Relaxed structures: R-3m SrNiF6(10-10) on P4/nmm BaHCl(001)

2 cells of SrNiF6(10-10) on 5 of BaHCl(001), with [1-21-3] along [120]; the film is strained by +4.6% and −1.9% in the plane and −0.3% along its normal. The learned potential PET-MAD placed the film on the substrate, for up to three pairs of terminations. DFT then relaxed up to 6 Å on each side of the interface, with the rest of the substrate held and the rest of the film rigid, and the same atoms of each slab alone.

The interface (30 Ba, 30 Cl, 108 F, 30 H, 18 Ni and 18 Sr atoms), relaxed in r2SCAN+rVV10:
234
Lattice="4.369 8.7381 0 -8.7381 4.369 0 0 0 53.76" pbc="T T F"
Cl -6.553 4.371 6.844
Cl -2.184 4.371 6.844
Cl 2.185 4.371 6.844
Cl -2.184 8.74 6.844
Cl 2.185 8.74 6.844
Ba -4.367 2.184 7.882
Ba 0.002 2.184 7.882
Ba -4.367 6.553 7.882
Ba 0.003 6.553 7.882
Ba -4.367 10.922 7.882
H -2.189 2.182 9.377
H -4.37 4.366 9.377
H -0.001 4.366 9.377
H -6.558 6.551 9.377
H -2.189 6.552 9.377
H 2.18 6.552 9.377
H -4.37 8.735 9.377
H -0.001 8.735 9.377
H 4.368 8.735 9.377
H -2.189 10.921 9.377
Ba -6.557 4.371 10.864
Ba -2.188 4.371 10.864
Ba 2.181 4.371 10.864
Ba -2.188 8.74 10.864
Ba 2.181 8.74 10.864
Cl -4.369 2.184 11.856
Cl 0 2.185 11.856
Cl -4.369 6.554 11.856
Cl 0 6.554 11.856
Cl -4.369 10.923 11.856
Cl -6.554 4.369 14.059
Cl -2.184 4.369 14.059
Cl 2.184 4.369 14.059
Cl -2.185 8.738 14.059
Cl 2.184 8.738 14.059
Ba -4.369 2.184 15.054
Ba 0 2.185 15.054
Ba -4.369 6.554 15.054
Ba 0 6.554 15.054
Ba -4.369 10.923 15.054
H 0 0 16.551
H -2.184 2.184 16.551
H -4.369 4.369 16.551
H 0 4.369 16.551
H -6.554 6.554 16.551
H -2.184 6.554 16.551
H 2.184 6.554 16.551
H -4.369 8.738 16.551
H 0 8.738 16.551
H -2.185 10.923 16.551
Ba -6.554 4.369 18.049
Ba -2.184 4.369 18.049
Ba 2.184 4.369 18.049
Ba -2.185 8.738 18.049
Ba 2.184 8.738 18.049
Cl -4.369 2.184 19.044
Cl 0 2.185 19.044
Cl -4.369 6.554 19.044
Cl 0 6.554 19.044
Cl -4.369 10.923 19.044
Cl -6.554 4.369 21.246
Cl -2.184 4.369 21.246
Cl 2.184 4.369 21.246
Cl -2.185 8.738 21.246
Cl 2.184 8.738 21.246
Ba -0.023 6.595 22.195
Ba -0.03 2.196 22.268
Ba -4.341 6.484 22.315
Ba -4.312 10.906 22.28
Ba -0.006 10.906 22.305
H -6.584 6.474 23.597
H 2.163 6.62 23.601
H -4.29 8.669 23.615
H -2.211 2.244 23.708
H -8.659 4.356 23.681
H -0.088 4.481 23.667
H -4.419 4.314 23.786
H -2.1 6.567 23.848
H 0.012 8.68 23.805
H -2.123 10.855 23.767
Ba 2.142 4.391 24.999
Ba 2.328 8.81 25.222
Ba -6.632 4.259 25.396
Ba -2.229 4.411 25.433
Ba -2.083 8.617 25.52
Cl -4.351 10.661 25.718
Cl 0.06 2.296 25.813
Cl -4.659 6.635 25.866
Cl 0.036 10.849 26.195
Cl 0.683 6.664 26.526
F -2.077 6.756 27.413
F 3.617 8.416 27.521
F -1.092 4.479 27.845
F -3.542 4.742 27.825
F -2.633 12.046 28.047
F -7.681 5.518 28.603
Ni -2.19 5.548 28.728
Ni -4.053 12.698 28.972
F -4.727 11.07 29.335
Sr 1.533 7.065 29.4
Sr -5.34 4.857 29.503
F -0.838 6.291 29.617
F -3.408 6.58 29.569
F 0.434 3.311 29.819
F 3.271 9.045 29.85
F -2.017 9.492 29.753
F -2.442 4.309 29.973
F 0.506 9.124 29.979
F -4.706 2.643 30.175
F 2.25 5.01 30.424
F -5.834 7.077 30.369
F -7.435 3.915 30.484
Ni -0.779 9.863 30.972
Ni 1.521 3.534 31.171
Sr -1.613 2.37 31.323
Sr -3.929 8.811 31.322
F -1.221 8.31 31.749
F 1.495 7.158 31.84
F 0.88 1.998 31.861
F 0.147 4.405 31.933
F -5.069 4.878 31.874
F -2.076 10.622 31.932
F 0.452 10.239 32.218
F -4.769 10.955 32.445
F -2.575 4.375 32.536
F -3.26 6.699 32.489
F 3.312 8.918 32.534
F -6.125 8.165 32.565
Ni 2.601 7.426 33.238
Sr -7.252 4.093 33.276
Ni -3.957 5.228 33.251
Sr -0.665 6.32 33.36
F -1.729 2.356 33.871
F -3.903 8.917 33.867
F -4.659 3.759 33.961
F 1.894 5.944 33.961
F -5.32 6.096 33.96
F 1.234 8.281 33.96
F 0.703 1.805 34.553
F 0.039 4.141 34.554
F -1.482 8.358 34.553
F -2.145 10.694 34.554
F -2.901 5.526 34.656
F 3.652 7.711 34.656
Ni -0.671 2.675 35.271
Sr -6.136 8.137 35.272
Ni -2.855 9.229 35.271
Sr 0.418 10.322 35.272
F -7.176 4.194 35.886
F -0.623 6.378 35.886
F -1.383 1.211 35.988
F -2.043 3.548 35.987
F -3.567 7.764 35.988
F -4.227 10.101 35.987
F -4.759 3.625 36.579
F 1.795 5.81 36.579
F -5.422 5.961 36.581
F 1.131 8.146 36.581
F 0.375 2.978 36.682
F -1.809 9.531 36.682
Ni -6.132 4.496 37.297
Sr -2.859 5.588 37.298
Ni 0.421 6.68 37.297
Sr 3.695 7.773 37.298
F -6.084 8.199 37.912
F 0.469 10.383 37.912
F -0.29 5.216 38.014
F -7.504 5.368 38.013
F -0.951 7.553 38.013
F -2.475 11.769 38.014
F -1.482 1.077 38.606
F -2.145 3.413 38.608
F -3.666 7.63 38.606
F -4.33 9.966 38.608
F -5.086 4.798 38.709
F 1.468 6.983 38.709
Ni -2.855 1.947 39.324
Sr 0.418 3.04 39.325
Ni -5.04 8.501 39.324
Sr -1.767 9.594 39.325
F -2.807 5.65 39.938
F 3.746 7.835 39.938
F -4.227 2.82 40.04
F 2.326 5.004 40.04
F -5.752 7.036 40.041
F 0.802 9.22 40.041
F -0.39 5.082 40.632
F -7.607 5.233 40.634
F -1.053 7.418 40.634
F -2.574 11.635 40.632
F -1.809 2.249 40.735
F -3.994 8.803 40.735
Ni -1.758 5.945 41.345
Ni -3.943 12.499 41.345
Sr -5.025 4.871 41.358
Sr 1.529 7.056 41.358
F 0.394 2.996 42.122
F -2.435 4.463 42.063
F -3.141 6.781 42.085
F 3.413 8.965 42.085
F -1.79 9.55 42.122
F -4.619 11.017 42.063
F -4.464 2.68 42.639
F 2.089 4.865 42.639
F -7.247 4.079 42.742
F -0.694 6.264 42.742
F -5.857 6.925 42.664
F 0.697 9.109 42.664
Sr -1.825 2.287 43.363
Sr -4.01 8.841 43.363
Ni 1.532 3.393 43.456
Ni -0.652 9.946 43.456
F -4.866 4.896 44.053
F 1.688 7.081 44.053
F 0.956 1.93 44.291
F 0.177 4.203 44.277
F -1.228 8.484 44.291
F -2.007 10.756 44.277
F -6.078 8.159 44.746
F 0.476 10.344 44.746
F -2.411 4.368 44.785
F -3.201 6.787 44.768
F 3.352 8.972 44.768
F -4.596 10.922 44.785
Sr -7.065 4.164 45.242
Sr -0.512 6.349 45.242
Ni -3.829 5.25 45.496
Ni 2.725 7.434 45.496
F -4.49 3.785 46.211
F 2.063 5.97 46.211
F -5.225 6.057 46.191
F 1.329 8.241 46.191
F -2.75 5.614 46.846
F 3.803 7.798 46.846

The strained slab of R-3m SrNiF6(10-10) alone (108 F, 18 Ni and 18 Sr atoms), relaxed in r2SCAN+rVV10:
144
Lattice="4.369 8.7381 0 -8.7381 4.369 0 0 0 33.6" pbc="T T F"
F -2.906 5.583 7.315
F 3.66 7.738 7.315
F -0.431 5.134 7.988
F -7.741 5.211 7.983
F -1.169 7.398 7.984
F -2.6 11.703 7.983
Ni -1.841 5.926 8.677
Ni -4.022 12.469 8.677
Sr -5.186 4.825 8.877
Sr 1.364 7.006 8.876
F 0.373 3.011 9.399
F -2.488 4.388 9.388
F -3.275 6.785 9.379
F 3.27 8.938 9.389
F -1.801 9.567 9.402
F -4.645 10.921 9.38
F -4.473 2.696 9.85
F 2.067 4.879 9.85
F -5.877 6.974 9.852
F 0.687 9.163 9.851
F -7.362 4.087 10.123
F -0.809 6.268 10.124
Sr -1.698 2.316 10.749
Ni 1.504 3.408 10.678
Ni -0.673 9.964 10.679
Sr -3.878 8.877 10.761
F -4.988 4.91 11.372
F 1.562 7.102 11.372
F 0.956 1.933 11.488
F 0.151 4.225 11.478
F -1.22 8.49 11.489
F -2.02 10.785 11.48
F -6.095 8.177 12.004
F 0.467 10.363 12.007
F -4.738 10.944 12.047
F -2.551 4.389 12.054
F -3.251 6.708 12.068
F 3.302 8.897 12.072
Sr -7.221 4.115 12.743
Sr -0.669 6.298 12.744
Ni -3.935 5.229 12.773
Ni 2.619 7.415 12.773
F -1.7 2.36 13.392
F -3.882 8.915 13.387
F -4.644 3.758 13.478
F 1.909 5.943 13.478
F -5.305 6.095 13.477
F 1.249 8.28 13.477
F 0.718 1.804 14.069
F 0.054 4.14 14.071
F -1.467 8.358 14.069
F -2.13 10.693 14.071
F -2.886 5.525 14.173
F 3.667 7.71 14.173
Ni -0.656 2.674 14.788
Sr -6.121 8.136 14.789
Ni -2.84 9.228 14.788
Sr 0.433 10.321 14.789
F -7.161 4.193 15.402
F -0.608 6.377 15.402
F -1.367 1.21 15.505
F -2.028 3.547 15.504
F -3.552 7.763 15.505
F -4.212 10.1 15.504
F -4.744 3.624 16.096
F 1.81 5.809 16.096
F -5.407 5.96 16.098
F 1.146 8.145 16.098
F 0.39 2.977 16.199
F -1.794 9.53 16.199
Ni -6.117 4.495 16.814
Sr -2.844 5.588 16.815
Ni 0.437 6.679 16.814
Sr 3.71 7.772 16.815
F -6.069 8.198 17.429
F 0.485 10.382 17.429
F -0.275 5.215 17.531
F -7.489 5.367 17.53
F -0.936 7.552 17.53
F -2.46 11.768 17.531
F -1.467 1.076 18.122
F -2.13 3.412 18.124
F -3.651 7.629 18.122
F -4.315 9.965 18.124
F -5.071 4.797 18.226
F 1.483 6.982 18.226
Ni -2.84 1.946 18.841
Sr 0.433 3.039 18.842
Ni -5.025 8.499 18.841
Sr -1.752 9.593 18.842
F -2.792 5.649 19.455
F 3.761 7.834 19.455
F -4.212 2.819 19.556
F 2.341 5.003 19.556
F -5.737 7.035 19.558
F 0.817 9.22 19.558
F -0.375 5.081 20.149
F -2.559 11.634 20.149
F -7.592 5.232 20.151
F -1.038 7.417 20.151
F -1.794 2.248 20.252
F -3.979 8.802 20.252
Sr -5.01 4.87 20.874
Ni -1.743 5.944 20.862
Sr 1.544 7.055 20.874
Ni -3.928 12.498 20.862
F 0.409 2.995 21.639
F -2.42 4.462 21.58
F -3.126 6.78 21.601
F 3.428 8.964 21.601
F -1.775 9.549 21.639
F -4.604 11.016 21.58
F -4.449 2.679 22.156
F 2.104 4.864 22.156
F -5.842 6.924 22.181
F 0.712 9.108 22.181
F -7.232 4.078 22.259
F -0.679 6.263 22.259
Sr -1.81 2.286 22.88
Sr -3.995 8.84 22.88
Ni 1.548 3.392 22.973
Ni -0.637 9.945 22.973
F -4.851 4.895 23.57
F 1.703 7.08 23.57
F 0.193 4.202 23.794
F -7.767 6.298 23.807
F -1.213 8.483 23.807
F -1.992 10.755 23.794
F -2.396 4.367 24.301
F -3.186 6.786 24.284
F -6.063 8.158 24.263
F 3.367 8.971 24.284
F 0.491 10.343 24.263
F -4.58 10.921 24.301
Sr -7.05 4.163 24.759
Sr -0.497 6.348 24.759
Ni -3.814 5.249 25.013
Ni 2.74 7.433 25.013
F -4.475 3.784 25.728
F 2.079 5.968 25.728
F -5.21 6.056 25.708
F 1.344 8.24 25.708
F -2.735 5.613 26.363
F 3.818 7.797 26.363
